Relaxed structures: Pnma GeSe(001) on P-1 HfZrO4(001) [baddeleyite (001)]

2 cells of GeSe(001) on 3 of HfZrO4(001), with [010] along [110]; the film is strained by +0.3% and −3.7% in the plane and +2.7% along its normal. The learned potential PET-MAD placed the film on the substrate, for up to three pairs of terminations. DFT then relaxed up to 6 Å on each side of the interface, with the rest of the substrate held and the rest of the film rigid, and the same atoms of each slab alone.

The strained slab of Pnma GeSe(001) alone (40 Ge and 40 Se atoms), relaxed in r2SCAN+rVV10:
80
Lattice="5.1307 5.1936 0 -10.224 5.1936 0 0 0 38.4" pbc="T T F"
Ge -4.921 3.563 7.332
Ge -2.355 6.159 7.334
Se -3.334 1.968 8.598
Se -0.767 4.563 8.597
Se -4.339 5.557 8.753
Se -1.772 8.153 8.755
Ge -8.731 4.785 9.185
Ge -6.168 7.383 9.185
Ge -2.344 3.549 10.322
Ge 0.221 6.145 10.321
Se -0.583 1.777 10.934
Se 1.982 4.373 10.934
Se -7.254 5.893 10.898
Se -4.689 8.489 10.897
Ge -5.439 4.101 11.554
Ge -2.873 6.698 11.554
Ge 0.904 2.873 12.67
Ge 3.469 5.471 12.669
Se -4.396 5.634 13.266
Se -1.83 8.231 13.267
Se -3.417 2.017 13.392
Se -0.852 4.614 13.392
Ge -8.727 4.793 13.884
Ge -6.162 7.39 13.884
Ge -2.326 3.499 15.126
Ge 0.239 6.096 15.126
Se -7.251 5.906 15.616
Se -4.686 8.503 15.616
Se -0.559 1.74 15.744
Se 2.006 4.337 15.744
Ge -5.471 4.162 16.227
Ge -2.906 6.759 16.227
Ge 0.918 2.854 17.474
Ge 3.484 5.45 17.474
Se -4.385 5.643 17.959
Se -1.819 8.24 17.959
Se -3.417 2.017 18.085
Se -0.852 4.614 18.085
Ge -8.727 4.793 18.578
Ge -6.162 7.39 18.578
Ge -2.326 3.499 19.82
Ge 0.239 6.096 19.82
Se -7.251 5.906 20.309
Se -4.686 8.503 20.309
Se -0.559 1.74 20.438
Se 2.006 4.337 20.438
Ge -5.471 4.162 20.921
Ge -2.906 6.759 20.921
Ge 0.918 2.854 22.168
Ge 3.484 5.45 22.168
Se -4.385 5.643 22.653
Se -1.819 8.24 22.653
Se -3.417 2.017 22.779
Se -0.852 4.614 22.779
Ge -8.727 4.793 23.271
Ge -6.162 7.39 23.271
Ge -2.326 3.499 24.513
Ge 0.239 6.096 24.513
Se -7.251 5.906 25.003
Se -4.686 8.503 25.003
Se -0.559 1.74 25.132
Se 2.006 4.337 25.132
Ge -5.484 4.169 25.707
Ge -2.919 6.766 25.707
Ge 0.951 2.813 26.845
Ge 3.516 5.41 26.845
Se -4.409 5.669 27.427
Se -1.843 8.266 27.427
Se -3.411 1.991 27.505
Se -0.846 4.588 27.505
Ge -8.739 4.845 28.081
Ge -6.174 7.442 28.081
Ge -2.348 3.503 29.205
Ge 0.217 6.1 29.205
Se -0.528 1.683 29.692
Se 2.037 4.279 29.692
Se -7.164 5.863 29.785
Se -4.598 8.46 29.785
Ge 1.482 2.253 31.083
Ge 4.047 4.85 31.083

The interface (40 Ge, 24 Hf, 96 O, 40 Se and 24 Zr atoms), relaxed in r2SCAN+rVV10:
224
Lattice="5.1307 5.1936 0 -10.224 5.1936 0 0 0 60.48" pbc="T T F"
O -6.997 4.133 7.458
O -1.879 4.133 7.458
O 3.239 4.133 7.458
O 0.469 1.612 7.779
O -4.637 6.806 7.779
O 0.481 6.806 7.779
Hf -3.113 2.866 8.382
Hf 2.005 2.866 8.382
Hf -3.101 8.06 8.382
Zr -5.845 5.413 8.587
Zr -0.727 5.413 8.587
Zr 4.391 5.413 8.587
O -4.349 4.178 9.123
O 0.769 4.178 9.123
O -4.337 9.371 9.123
O -2.315 1.336 9.518
O -7.42 6.529 9.518
O -2.302 6.529 9.518
O -7.08 3.843 10.041
O -1.962 3.843 10.041
O 3.156 3.843 10.041
O -0.008 0.973 10.558
O -5.114 6.166 10.558
O 0.005 6.166 10.558
Zr -8.561 5.004 10.951
Zr -3.443 5.004 10.951
Zr 1.675 5.004 10.951
Hf -1.187 2.415 11.334
Hf -6.293 7.608 11.334
Hf -1.174 7.608 11.334
O -4.642 3.546 11.698
O 0.477 3.546 11.698
O -4.629 8.74 11.698
O -7.869 6.522 12.285
O -2.75 6.522 12.285
O 2.368 6.522 12.285
O -7.42 3.974 12.602
O -2.302 3.974 12.602
O 2.816 3.974 12.602
O -0.45 1.769 13.273
O -5.556 6.963 13.273
O -0.438 6.963 13.273
Hf -3.841 2.839 13.55
Hf 1.277 2.839 13.55
Hf -3.829 8.033 13.55
Zr -6.737 5.444 13.978
Zr -1.619 5.444 13.978
Zr 3.499 5.444 13.978
O -5.01 4.355 14.253
O 0.108 4.355 14.253
O -4.997 9.549 14.253
O -8.317 6.572 14.965
O -3.199 6.573 14.965
O 1.92 6.573 14.965
O -2.7 3.871 15.181
O 2.418 3.871 15.181
O -2.688 9.064 15.181
O -0.902 0.894 15.893
O -6.008 6.088 15.893
O -0.889 6.088 15.893
Zr -9.398 4.999 16.169
Zr -4.28 4.999 16.169
Zr 0.838 4.999 16.169
Hf -2.07 2.41 16.597
Hf -7.176 7.604 16.597
Hf -2.058 7.604 16.597
O -5.461 3.48 16.874
O -0.343 3.48 16.874
O -5.449 8.674 16.874
O -8.741 6.489 17.577
O -3.622 6.489 17.577
O 1.496 6.489 17.577
O -3.139 3.943 17.793
O 1.979 3.943 17.793
O -3.127 9.136 17.793
O -1.313 1.758 18.497
O -6.419 6.952 18.497
O -1.3 6.952 18.497
Hf -4.704 2.828 18.774
Hf 0.415 2.828 18.774
Hf -4.691 8.021 18.774
Zr -7.6 5.433 19.202
Zr -2.482 5.433 19.202
Zr 2.637 5.433 19.202
O -5.872 4.344 19.477
O -0.754 4.344 19.477
O -5.86 9.538 19.477
O 1.045 1.368 20.189
O -4.061 6.561 20.189
O 1.057 6.561 20.189
O -3.563 3.859 20.405
O 1.555 3.859 20.405
O -3.55 9.053 20.405
O -6.87 6.077 21.117
O -1.752 6.077 21.117
O 3.367 6.077 21.117
Zr -5.142 4.988 21.393
Zr -0.024 4.988 21.393
Zr -5.13 10.182 21.393
Hf -2.933 2.399 21.82
Hf 2.185 2.399 21.82
Hf -2.92 7.593 21.82
O -6.324 3.469 22.098
O -1.205 3.469 22.098
O -6.311 8.663 22.098
O 0.643 1.266 22.78
O -4.464 6.459 22.783
O 0.652 6.461 22.776
O -4.006 3.915 23.087
O 1.109 3.913 23.069
O -3.987 9.109 23.076
O -2.141 1.717 23.665
O -7.246 6.909 23.692
O -2.128 6.896 23.689
Hf -0.477 2.831 24.019
Hf -5.572 8.027 24.025
Hf -0.464 8.025 24.034
Zr -8.436 5.43 24.431
Zr -3.329 5.43 24.438
Zr 1.787 5.435 24.4
O 3.504 4.325 24.742
O -6.749 4.295 24.798
O -1.632 4.287 24.809
O 0.303 1.431 25.346
O 0.3 6.6 25.343
O -4.804 6.616 25.355
O -4.444 3.918 25.843
O 0.703 3.944 25.815
O -4.414 9.121 25.823
O 2.697 6.279 26.188
O -7.548 6.24 26.275
O -2.43 6.247 26.282
Zr 4.232 5.07 26.708
Zr -6.052 5.015 26.795
Zr -0.892 5.034 26.77
Hf -3.656 2.373 26.972
Hf 1.464 2.421 26.981
Hf -3.687 7.551 26.998
O 3.112 3.605 27.481
O -2.123 3.645 27.569
O -2.114 8.799 27.575
O 0.25 1.102 27.907
O -4.884 6.266 27.935
O 0.203 6.36 27.926
Ge 0.642 3.569 29.53
Ge 3.208 6.087 29.466
Se -7.942 7.08 30.511
Se -5.375 9.648 30.532
Se -1.263 2.84 30.878
Se 1.305 5.423 30.989
Ge -3.11 4.672 31.186
Ge -0.526 7.235 31.172
Ge 0.732 0.839 32.26
Ge 3.307 3.419 32.276
Se -4.211 3.196 32.903
Se -7.728 4.266 32.866
Se -1.655 5.79 32.915
Se -5.155 6.849 32.871
Ge -2.372 1.406 33.587
Ge 0.178 3.993 33.571
Ge -6.24 5.356 34.61
Ge -3.667 7.958 34.605
Se -1.317 2.918 35.3
Se 1.249 5.512 35.275
Se -7.98 7.095 35.39
Se -5.415 9.691 35.39
Ge -3.066 4.678 35.882
Ge -0.501 7.275 35.882
Ge 0.769 0.787 37.124
Ge 3.335 3.383 37.124
Se -4.156 3.193 37.614
Se -1.59 5.79 37.614
Se -7.688 4.221 37.743
Se -5.122 6.818 37.743
Ge -2.376 1.449 38.226
Ge 0.189 4.046 38.226
Ge -6.21 5.335 39.473
Ge -3.645 7.931 39.473
Se -1.289 2.931 39.957
Se 1.276 5.527 39.957
Se -7.98 7.095 40.084
Se -5.415 9.691 40.084
Ge -3.066 4.678 40.576
Ge -0.501 7.275 40.576
Ge 0.769 0.787 41.818
Ge 3.335 3.383 41.818
Se -4.156 3.193 42.308
Se -1.59 5.79 42.308
Se -7.688 4.221 42.437
Se -5.122 6.818 42.437
Ge -2.376 1.449 42.92
Ge 0.189 4.046 42.92
Ge -6.21 5.335 44.167
Ge -3.645 7.931 44.167
Se -1.289 2.931 44.651
Se 1.276 5.527 44.651
Se -7.98 7.095 44.778
Se -5.415 9.691 44.778
Ge -3.066 4.678 45.27
Ge -0.501 7.275 45.27
Ge 0.769 0.787 46.512
Ge 3.335 3.383 46.512
Se -4.156 3.193 47.002
Se -1.59 5.79 47.002
Se -7.688 4.221 47.131
Se -5.122 6.818 47.131
Ge -2.389 1.456 47.706
Ge 0.177 4.053 47.706
Ge -6.178 5.294 48.843
Ge -3.613 7.891 48.843
Se -1.313 2.956 49.426
Se 1.252 5.553 49.426
Se -7.975 7.069 49.504
Se -5.409 9.666 49.504
Ge -3.079 4.729 50.079
Ge -0.513 7.326 50.079
Ge 0.747 0.791 51.204
Ge 3.312 3.387 51.204
Se -7.657 4.164 51.691
Se -5.091 6.76 51.691
Se -4.068 3.151 51.784
Se -1.503 5.748 51.784
Ge -5.647 4.734 53.082
Ge -3.082 7.331 53.082
